Relaxed structures from a DFT study of Ti at the Σ5 (310)[001] symmetric tilt grain boundary in fcc Ir

They can include metastable forms and reference structures, such as a clean host or a free molecule. Learned potentials proposed many of the starting structures, and made any amorphous part.

A bicrystal and its third vector (Ir175Ti), relaxed in r2SCAN:
176
Lattice="7.69 6.0794 0.0005 -7.69 6.0794 0.0006 -0.0003 0.0026 27.5541" pbc="T T T"
Ir -0.963 2.52 0.592
Ir 2.882 2.522 0.591
Ir -0.963 8.603 0.591
Ir 2.882 8.601 0.591
Ir -6.728 6.665 1.088
Ir -2.883 6.669 1.088
Ir 0.957 6.669 1.088
Ir 4.802 6.665 1.087
Ir -4.807 4.861 1.807
Ir -0.963 4.861 1.81
Ir 2.882 4.861 1.808
Ir -0.963 10.942 1.81
Ir -2.885 3.011 2.315
Ir 0.959 3.011 2.316
Ir -2.885 9.093 2.315
Ir 0.96 9.093 2.315
Ir -0.963 1.215 2.921
Ir -4.806 7.297 2.915
Ir -0.963 7.295 2.915
Ir 2.881 7.297 2.914
Ir -6.73 5.444 3.537
Ir -2.886 5.443 3.538
Ir 0.961 5.443 3.538
Ir 4.805 5.444 3.537
Ir -0.963 3.634 4.183
Ir 2.884 3.634 4.182
Ir -0.963 9.71 4.187
Ir 2.881 9.713 4.181
Ir 0.968 1.823 4.76
Ir -2.885 7.9 4.758
Ir 0.96 7.9 4.758
Ir 4.796 7.902 4.76
Ir 6.727 6.076 5.342
Ir -4.81 6.063 5.36
Ir -0.963 6.07 5.36
Ir 2.884 6.063 5.36
Ir -2.886 4.253 5.972
Ir 0.96 4.253 5.972
Ir 4.807 4.254 5.98
Ir 0.957 10.333 5.981
Ir -0.963 2.405 6.604
Ir 2.875 2.409 6.59
Ir -0.963 8.495 6.612
Ir 2.89 8.489 6.59
Ir -6.73 6.691 7.176
Ir -2.882 6.697 7.176
Ir 0.957 6.697 7.176
Ir 4.805 6.691 7.175
Ir -0.963 4.834 7.795
Ir -4.811 4.858 7.805
Ir 2.886 4.858 7.806
Ir -0.963 10.92 7.807
Ir -2.889 3.034 8.419
Ir 0.964 3.034 8.419
Ir -2.88 9.116 8.426
Ir 0.955 9.116 8.426
Ir -0.963 1.193 9.024
Ir -4.79 7.298 9.021
Ir -0.963 7.3 9.032
Ir 2.864 7.298 9.02
Ir -6.752 5.461 9.591
Ir -2.888 5.476 9.59
Ir 0.963 5.476 9.59
Ir 4.827 5.461 9.591
Ir -0.963 3.66 10.24
Ir 2.895 3.663 10.233
Ir 2.869 9.743 10.233
Ti -0.963 9.73 10.337
Ir 0.96 1.806 10.863
Ir -2.873 7.902 10.863
Ir 0.948 7.902 10.864
Ir 4.805 7.885 10.863
Ir 6.727 6.111 11.44
Ir -4.828 6.085 11.465
Ir -0.963 6.107 11.464
Ir 2.903 6.085 11.465
Ir -2.892 4.247 11.957
Ir 0.966 4.247 11.958
Ir 4.779 4.249 11.968
Ir 0.985 10.329 11.969
Ir 2.879 2.429 12.686
Ir -0.963 2.489 12.716
Ir -0.963 8.495 12.709
Ir 2.886 8.509 12.686
Ir -6.739 6.591 13.187
Ir -2.9 6.576 13.184
Ir 0.975 6.576 13.184
Ir 4.814 6.591 13.186
Ir -2.886 3.563 14.368
Ir 0.96 3.563 14.368
Ir -2.882 9.635 14.371
Ir 0.956 9.635 14.371
Ir -4.812 5.488 14.866
Ir -0.963 5.494 14.864
Ir 2.886 5.488 14.867
Ir 6.727 5.492 14.871
Ir 0.956 1.219 15.585
Ir -2.887 7.296 15.582
Ir 0.961 7.296 15.582
Ir 4.808 7.299 15.585
Ir -0.963 3.068 16.091
Ir 2.882 3.068 16.089
Ir -0.963 9.145 16.092
Ir 2.882 9.148 16.089
Ir -2.887 4.863 16.691
Ir 0.961 4.863 16.692
Ir 4.805 4.862 16.691
Ir 0.959 10.942 16.692
Ir -4.809 6.717 17.316
Ir -0.963 6.716 17.313
Ir 2.883 6.717 17.315
Ir 6.727 6.717 17.316
Ir -2.886 2.447 17.962
Ir 0.96 2.447 17.963
Ir -2.886 8.526 17.962
Ir 0.96 8.526 17.962
Ir -4.808 4.259 18.53
Ir -0.963 4.26 18.53
Ir 2.882 4.259 18.531
Ir -0.963 10.339 18.532
Ir -6.73 6.092 19.136
Ir -2.885 6.092 19.135
Ir 0.959 6.092 19.135
Ir 4.804 6.092 19.136
Ir -0.963 1.825 19.751
Ir -4.808 7.904 19.752
Ir -0.963 7.904 19.75
Ir 2.882 7.904 19.751
Ir -2.885 3.669 20.381
Ir 0.959 3.669 20.381
Ir -2.886 9.748 20.381
Ir 0.959 9.748 20.381
Ir -4.808 5.462 20.949
Ir -0.963 5.463 20.948
Ir 2.881 5.462 20.949
Ir 6.727 5.463 20.95
Ir 0.959 1.227 21.578
Ir -2.886 7.306 21.579
Ir 0.959 7.306 21.579
Ir 4.805 7.306 21.578
Ir -0.963 3.04 22.195
Ir 2.882 3.039 22.195
Ir -0.963 9.119 22.195
Ir 2.882 9.119 22.195
Ir -2.885 4.871 22.799
Ir 0.959 4.871 22.8
Ir 4.804 4.87 22.799
Ir 0.96 10.95 22.799
Ir -4.808 6.684 23.367
Ir -0.963 6.683 23.367
Ir 2.881 6.684 23.367
Ir 6.727 6.684 23.367
Ir -2.886 2.414 24.015
Ir 0.959 2.414 24.015
Ir -2.886 8.494 24.014
Ir 0.959 8.494 24.014
Ir -4.808 4.269 24.638
Ir -0.963 4.267 24.639
Ir 2.881 4.269 24.639
Ir -0.963 10.347 24.639
Ir -6.731 6.064 25.238
Ir -2.886 6.063 25.239
Ir 0.959 6.063 25.24
Ir 4.804 6.064 25.238
Ir -0.963 1.833 25.743
Ir -4.808 7.912 25.743
Ir -0.963 7.912 25.743
Ir 2.881 7.912 25.743
Ir -2.887 3.639 26.468
Ir 0.96 3.639 26.468
Ir -2.886 9.717 26.465
Ir 0.959 9.717 26.465
Ir -4.809 5.573 26.961
Ir -0.963 5.571 26.962
Ir 2.882 5.573 26.962
Ir 6.727 5.572 26.962

A bicrystal and its third vector (Ir43Ti), relaxed in r2SCAN:
44
Lattice="3.845 0 0 0 6.0794 0.0048 0 0.0219 27.5493" pbc="T T T"
Ir 2.883 2.518 0.592
Ir 0.961 0.588 1.086
Ir 2.883 4.859 1.806
Ir 0.961 3.013 2.317
Ir 2.883 1.211 2.918
Ir 0.961 5.442 3.535
Ir 2.883 3.632 4.178
Ir 0.961 1.826 4.775
Ir 2.883 6.067 5.351
Ir 0.961 4.247 5.978
Ir 2.883 2.403 6.596
Ir 0.961 0.599 7.184
Ir 2.883 4.825 7.803
Ir 0.961 3.018 8.42
Ir 2.883 1.224 9.04
Ir 0.961 5.458 9.583
Ti 2.883 3.636 10.317
Ir 0.961 1.81 10.876
Ir 2.883 6.081 11.447
Ir 0.961 4.248 11.955
Ir 2.883 2.42 12.736
Ir 0.961 0.493 13.184
Ir 0.961 3.61 14.373
Ir 2.883 5.533 14.873
Ir 0.961 1.265 15.57
Ir 2.883 3.116 16.082
Ir 0.961 4.911 16.69
Ir 2.883 0.686 17.309
Ir 0.961 2.495 17.956
Ir 2.883 4.307 18.53
Ir 0.961 0.063 19.131
Ir 2.883 1.874 19.747
Ir 0.961 3.718 20.375
Ir 2.883 5.512 20.947
Ir 0.961 1.278 21.574
Ir 2.883 3.09 22.192
Ir 0.961 4.921 22.793
Ir 2.883 0.656 23.363
Ir 0.961 2.466 24.011
Ir 2.883 4.32 24.638
Ir 0.961 0.035 25.23
Ir 2.883 1.883 25.736
Ir 0.961 3.687 26.465
Ir 2.883 5.623 26.957
